Relaxed crystal structures

Ti2CuBe3 (R-3m), relaxed in LDA:
{"group": "R-3m", "cell": {"a": 4.54, "c": 11.04}, "sites": [["Cu", "3a", 0, 0, 0], ["Be", "9d", 0.5, 0, 0.5], ["Ti", "6c", 0, 0, 0.3766]]}

Zr2CuAl3 (R-3m), relaxed in r2SCAN:
{"group": "R-3m", "cell": {"a": 5.311, "c": 12.463}, "sites": [["Cu", "3a", 0, 0, 0], ["Al", "9d", 0.5, 0, 0.5], ["Zr", "6c", 0, 0, 0.3767]]}

Nb7Cu6 (R-3m), relaxed in r2SCAN:
{"group": "R-3m", "cell": {"a": 4.953, "c": 27.493}, "sites": [["Nb", "3a", 0, 0, 0], ["Cu", "18h", 0.8361, 0.1639, 0.2553], ["Nb", "6c", 0, 0, 0.1629], ["Nb", "6c", 0, 0, 0.3489], ["Nb", "6c", 0, 0, 0.455]]}

Nb9Cu (R-3m), relaxed in r2SCAN:
{"group": "R-3m", "cell": {"a": 4.62, "c": 28.36}, "sites": [["Cu", "3a", 0, 0, 0], ["Nb", "6c", 0, 0, 0.0973], ["Nb", "6c", 0, 0, 0.2003], ["Nb", "6c", 0, 0, 0.3011], ["Nb", "6c", 0, 0, 0.3987], ["Nb", "3b", 0, 0, 0.5]]}

Ti4Nb5Cu (R-3m), relaxed in r2SCAN:
{"group": "R-3m", "cell": {"a": 4.566, "c": 28.05}, "sites": [["Cu", "3a", 0, 0, 0], ["Ti", "6c", 0, 0, 0.0954], ["Nb", "6c", 0, 0, 0.2003], ["Ti", "6c", 0, 0, 0.3023], ["Nb", "6c", 0, 0, 0.4001], ["Nb", "3b", 0, 0, 0.5]]}

Rh9Cu (R-3m), relaxed in r2SCAN:
{"group": "R-3m", "cell": {"a": 2.682, "c": 65.235}, "sites": [["Cu", "3a", 0, 0, 0], ["Rh", "6c", 0, 0, 0.0993], ["Rh", "6c", 0, 0, 0.2004], ["Rh", "6c", 0, 0, 0.301], ["Rh", "6c", 0, 0, 0.399], ["Rh", "3b", 0, 0, 0.5]]}

Ti2Nb7Cu (R-3m), relaxed in r2SCAN:
{"group": "R-3m", "cell": {"a": 4.524, "c": 28.953}, "sites": [["Cu", "3a", 0, 0, 0], ["Nb", "6c", 0, 0, 0.096], ["Nb", "6c", 0, 0, 0.2005], ["Ti", "6c", 0, 0, 0.3021], ["Nb", "6c", 0, 0, 0.3981], ["Nb", "3b", 0, 0, 0.5]]}

Nb7Cu (R-3m), relaxed in r2SCAN:
{"group": "R-3m", "cell": {"a": 4.68, "c": 21.953}, "sites": [["Cu", "3a", 0, 0, 0], ["Nb", "6c", 0, 0, 0.1245], ["Nb", "6c", 0, 0, 0.2501], ["Nb", "6c", 0, 0, 0.3727], ["Nb", "3b", 0, 0, 0.5]]}

Nb9Cu (R-3m), relaxed in PBEsol:
{"group": "R-3m", "cell": {"a": 4.573, "c": 28.174}, "sites": [["Cu", "3a", 0, 0, 0], ["Nb", "6c", 0, 0, 0.0974], ["Nb", "6c", 0, 0, 0.2004], ["Nb", "6c", 0, 0, 0.301], ["Nb", "6c", 0, 0, 0.3986], ["Nb", "3b", 0, 0, 0.5]]}

Zr2Nb7Cu (R-3m), relaxed in r2SCAN:
{"group": "R-3m", "cell": {"a": 4.633, "c": 29.54}, "sites": [["Cu", "3a", 0, 0, 0], ["Nb", "6c", 0, 0, 0.0987], ["Nb", "6c", 0, 0, 0.1984], ["Zr", "6c", 0, 0, 0.301], ["Nb", "6c", 0, 0, 0.4039], ["Nb", "3b", 0, 0, 0.5]]}

Zr2TiNb6Cu (R-3m), relaxed in r2SCAN:
{"group": "R-3m", "cell": {"a": 4.631, "c": 29.568}, "sites": [["Cu", "3a", 0, 0, 0], ["Nb", "6c", 0, 0, 0.0999], ["Nb", "6c", 0, 0, 0.1987], ["Zr", "6c", 0, 0, 0.3011], ["Nb", "6c", 0, 0, 0.4043], ["Ti", "3b", 0, 0, 0.5]]}
